Relaxed structures: Fm-3m YB12(110) on R-3c Al2O3(01-12)

2 cells of YB12(110) on 3 of Al2O3(01-12), with [1-10] along [01-1-1]; the film is strained by −3.4% and −4.9% in the plane and +1.0% along its normal. The learned potential PET-MAD placed the film on the substrate, for up to three pairs of terminations. DFT then relaxed up to 6 Å on each side of the interface, with the rest of the substrate held and the rest of the film rigid, and the same atoms of each slab alone.

The strained slab of Fm-3m YB12(110) alone (96 B and 8 Y atoms), relaxed in r2SCAN+rVV10:
104
Lattice="0 5.1145 0 -14.2472 0 0 0 0 25.6" pbc="T T F"
B -10.65 1.89 6.99
B -3.508 2.004 7.129
B -11.278 3.311 7.176
B -12.113 4.633 7.627
B -4.666 0.965 7.663
B -12.043 1.196 7.718
B -4.882 2.693 7.72
B -3.204 3.281 8.011
B -9.927 2.689 8.085
B -4.584 4.463 8.153
B -13.322 3.65 8.348
Y -2.105 0.409 8.536
B -13.369 1.974 8.484
B -6.044 3.573 8.523
B -6.068 1.817 8.558
Y -9.617 0.204 8.717
B -4.702 0.818 9.579
B -7.168 1.064 9.569
B -12.181 1.15 9.612
B -12.227 4.452 9.604
B -14.235 1.143 9.662
B -9.606 2.862 9.703
B -2.539 3.064 9.7
B -14.162 4.426 9.655
B -7.037 4.377 9.656
B -5.102 4.289 9.855
B -3.57 1.763 10.426
B -8.382 1.849 10.477
B -10.909 1.904 10.492
B -1.315 1.895 10.49
B -10.971 3.631 10.512
B -1.148 3.623 10.53
B -8.28 3.588 10.554
B -13.189 0.238 10.68
B -6.053 0.272 10.656
B -3.892 3.445 10.714
B -9.649 1 11.327
B -2.51 4.391 11.26
B -9.636 4.451 11.3
B -2.458 0.938 11.395
Y -13.195 2.767 11.502
Y -6.108 2.719 11.556
B -6.066 0.22 12.349
B -10.827 1.861 12.327
B -8.438 1.864 12.314
B -3.719 1.887 12.26
B -1.303 1.852 12.329
B -10.847 3.628 12.319
B -8.428 3.636 12.338
B -1.29 3.611 12.328
B -13.185 0.209 12.36
B -3.695 3.628 12.4
B -9.625 2.757 13.245
B -2.502 2.757 13.245
B -12.029 1.088 13.264
B -7.229 1.089 13.263
B -4.905 1.088 13.264
B -0.105 1.089 13.263
B -12.034 4.419 13.257
B -7.226 4.423 13.261
B -4.91 4.419 13.257
B -0.102 4.423 13.261
Y -9.628 0.201 14.079
Y -2.504 0.201 14.079
B -13.192 1.922 14.303
B -6.068 1.922 14.303
B -13.192 3.58 14.292
B -6.069 3.58 14.292
B -9.629 2.765 14.904
B -2.505 2.765 14.904
B -11.885 4.448 15.044
B -4.762 4.448 15.044
B -11.864 1.067 15.055
B -7.37 1.063 15.075
B -4.74 1.067 15.055
B -0.246 1.063 15.075
B -7.35 4.457 15.083
B -0.226 4.457 15.083
B -13.14 0.226 15.874
B -6.017 0.226 15.874
B -10.655 1.883 15.933
B -8.634 1.856 15.944
B -3.531 1.883 15.933
B -1.511 1.856 15.944
B -10.667 3.658 15.934
B -8.62 3.674 15.936
B -3.543 3.658 15.934
B -1.496 3.674 15.936
Y -13.132 2.744 16.846
Y -6.009 2.744 16.846
B -9.797 4.508 17.093
B -2.673 4.508 17.093
B -9.763 1.059 17.183
B -2.64 1.059 17.183
B -13.448 0.123 17.5
B -6.324 0.123 17.5
B -8.47 3.7 17.806
B -1.346 3.7 17.806
B -8.571 2.043 17.857
B -1.448 2.043 17.857
B -7.678 0.812 18.359
B -0.555 0.812 18.359
B -7.174 4.467 18.555
B -0.05 4.467 18.555
